Relaxed surfaces of Ni3Zn4 (P63/m)

Miller indices refer to the conventional cell with roughly a = 6.9 Å, c = 4.2 Å. A slab's termination, or an adsorbate's site, needn't be the most stable one. Unless it was free, the lattice is the bulk crystal's, which may come from another functional.

A (0001) slab (12 Ni and 16 Zn atoms), relaxed in RPBE:
28
Lattice="7.0043 0 0 -3.5021 6.0659 0 0 0 20.3631" pbc="T T F"
Zn -0.584 1.479 6.797
Zn 2.513 4.821 6.797
Zn -1.93 5.832 6.797
Zn 0 4.044 7.049
Ni 4.009 0.615 7.083
Ni 2.031 2.286 7.083
Ni 4.467 3.164 7.083
Zn 5.413 0.244 9.104
Zn 1.007 1.256 9.104
Ni -0.973 2.845 9.099
Ni 1.524 3.801 9.099
Zn 4.086 4.566 9.104
Ni -0.552 5.485 9.099
Zn 3.502 2.022 9.185
Zn 0 4.044 11.178
Ni 4.054 0.581 11.264
Zn -0.584 1.5 11.259
Ni 1.978 2.265 11.264
Ni 4.475 3.22 11.264
Zn 2.495 4.81 11.259
Zn -1.911 5.821 11.259
Zn 3.502 2.022 13.315
Ni -0.965 2.902 13.28
Ni 1.472 3.78 13.28
Ni -0.507 5.45 13.28
Zn 5.432 0.234 13.566
Zn 0.989 1.245 13.566
Zn 4.086 4.587 13.566

A (0001) slab with Cl added as an adsorbate (1 Cl, 12 Ni and 16 Zn atoms), relaxed in RPBE with the first 14 atoms held:
29
Lattice="7.0043 0 0 -3.5021 6.0659 0 0 0 20.3631" pbc="T T F"
Zn -0.584 1.479 5.547
Zn 2.513 4.821 5.547
Zn -1.93 5.832 5.547
Ni 4.009 0.615 5.833
Ni 2.031 2.286 5.833
Ni 4.467 3.164 5.833
Zn 0 4.044 5.799
Ni -0.973 2.845 7.849
Ni 1.524 3.801 7.849
Ni -0.552 5.485 7.849
Zn 5.413 0.244 7.854
Zn 1.007 1.256 7.854
Zn 3.502 2.022 7.935
Zn 4.086 4.566 7.854
Ni 4.043 0.557 10.018
Zn -0.584 1.518 10.006
Ni 1.966 2.284 10.019
Ni 4.5 3.22 10.018
Zn 0.001 4.042 9.972
Zn 2.48 4.797 10.006
Zn -1.893 5.812 10.007
Zn 3.504 2.02 12.062
Ni -1.008 2.877 12.094
Ni 1.516 3.75 12.093
Ni -0.502 5.499 12.094
Zn 5.467 0.281 12.247
Zn 1.017 1.189 12.248
Zn 4.028 4.589 12.247
Cl 0.002 4.041 13.863

A (0001) slab with OH added as an adsorbate (1 H, 12 Ni, 1 O and 16 Zn atoms), relaxed in RPBE with the first 14 atoms held:
30
Lattice="7.0043 0 0 -3.5021 6.0659 0 0 0 20.3631" pbc="T T F"
Zn -0.584 1.479 5.547
Zn 2.513 4.821 5.547
Zn -1.93 5.832 5.547
Ni 4.009 0.615 5.833
Ni 2.031 2.286 5.833
Ni 4.467 3.164 5.833
Zn 0 4.044 5.799
Ni -0.973 2.845 7.849
Ni 1.524 3.801 7.849
Ni -0.552 5.485 7.849
Zn 5.413 0.244 7.854
Zn 1.007 1.256 7.854
Zn 3.502 2.022 7.935
Zn 4.086 4.566 7.854
Ni 4.04 0.561 10.021
Zn -0.585 1.516 10.005
Ni 1.968 2.287 10.021
Ni 4.499 3.219 10.021
Zn 0 4.044 9.953
Zn 2.482 4.801 10.005
Zn -1.897 5.815 10.005
Zn 3.502 2.022 12.078
Ni -1.013 2.878 12.089
Ni 1.516 3.75 12.089
Ni -0.503 5.505 12.089
Zn 5.472 0.303 12.252
Zn 1.028 1.176 12.252
Zn 4.006 4.588 12.252
O 0 4.044 13.402
H 0.001 4.043 14.371

A (0001) slab with OH added as an adsorbate (1 H, 12 Ni, 1 O and 16 Zn atoms), relaxed in RPBE with the first 14 atoms held:
30
Lattice="7.0043 0 0 -3.5021 6.0659 0 0 0 20.3631" pbc="T T F"
Zn -0.584 1.479 5.547
Zn 2.513 4.821 5.547
Zn -1.93 5.832 5.547
Ni 4.009 0.615 5.833
Ni 2.031 2.286 5.833
Ni 4.467 3.164 5.833
Zn 0 4.044 5.799
Ni -0.973 2.845 7.849
Ni 1.524 3.801 7.849
Ni -0.552 5.485 7.849
Zn 5.413 0.244 7.854
Zn 1.007 1.256 7.854
Zn 3.502 2.022 7.935
Zn 4.086 4.566 7.854
Ni 4.05 0.543 10.037
Zn -0.597 1.527 10.01
Ni 1.978 2.271 9.979
Ni 4.501 3.259 10.036
Zn 0.01 4.047 9.955
Zn 2.504 4.827 9.975
Zn -1.899 5.809 10.039
Zn 3.509 2.006 12.016
Ni 1.571 3.788 12.005
Ni -0.915 2.842 12.094
Ni -0.431 5.505 12.087
Zn 5.465 0.291 12.315
Zn 1.014 1.295 12.252
Zn 3.918 4.608 12.362
O -1.307 4.328 13.452
H -1.044 4.342 14.386

A (0001) slab with OH added as an adsorbate (1 H, 12 Ni, 1 O and 16 Zn atoms), relaxed in RPBE with the first 14 atoms held:
30
Lattice="7.0043 0 0 -3.5021 6.0659 0 0 0 20.3631" pbc="T T F"
Zn -0.584 1.479 5.547
Zn 2.513 4.821 5.547
Zn -1.93 5.832 5.547
Ni 4.009 0.615 5.833
Ni 2.031 2.286 5.833
Ni 4.467 3.164 5.833
Zn 0 4.044 5.799
Ni -0.973 2.845 7.849
Ni 1.524 3.801 7.849
Ni -0.552 5.485 7.849
Zn 5.413 0.244 7.854
Zn 1.007 1.256 7.854
Zn 3.502 2.022 7.935
Zn 4.086 4.566 7.854
Zn 0 4.052 9.934
Ni 4.042 0.545 10.001
Zn -0.58 1.488 10.007
Ni 1.946 2.244 10.013
Ni 4.487 3.247 10.007
Zn 2.507 4.816 10.001
Zn -1.915 5.82 10.062
Zn 3.489 2.003 11.984
Ni -0.997 2.877 11.998
Ni 1.49 3.84 12.038
Ni -0.457 5.442 12.082
Zn 5.409 0.283 12.295
Zn 3.947 4.44 12.372
Zn 0.923 1.496 12.55
O -1.907 5.803 13.489
H -1.677 5.7 14.427
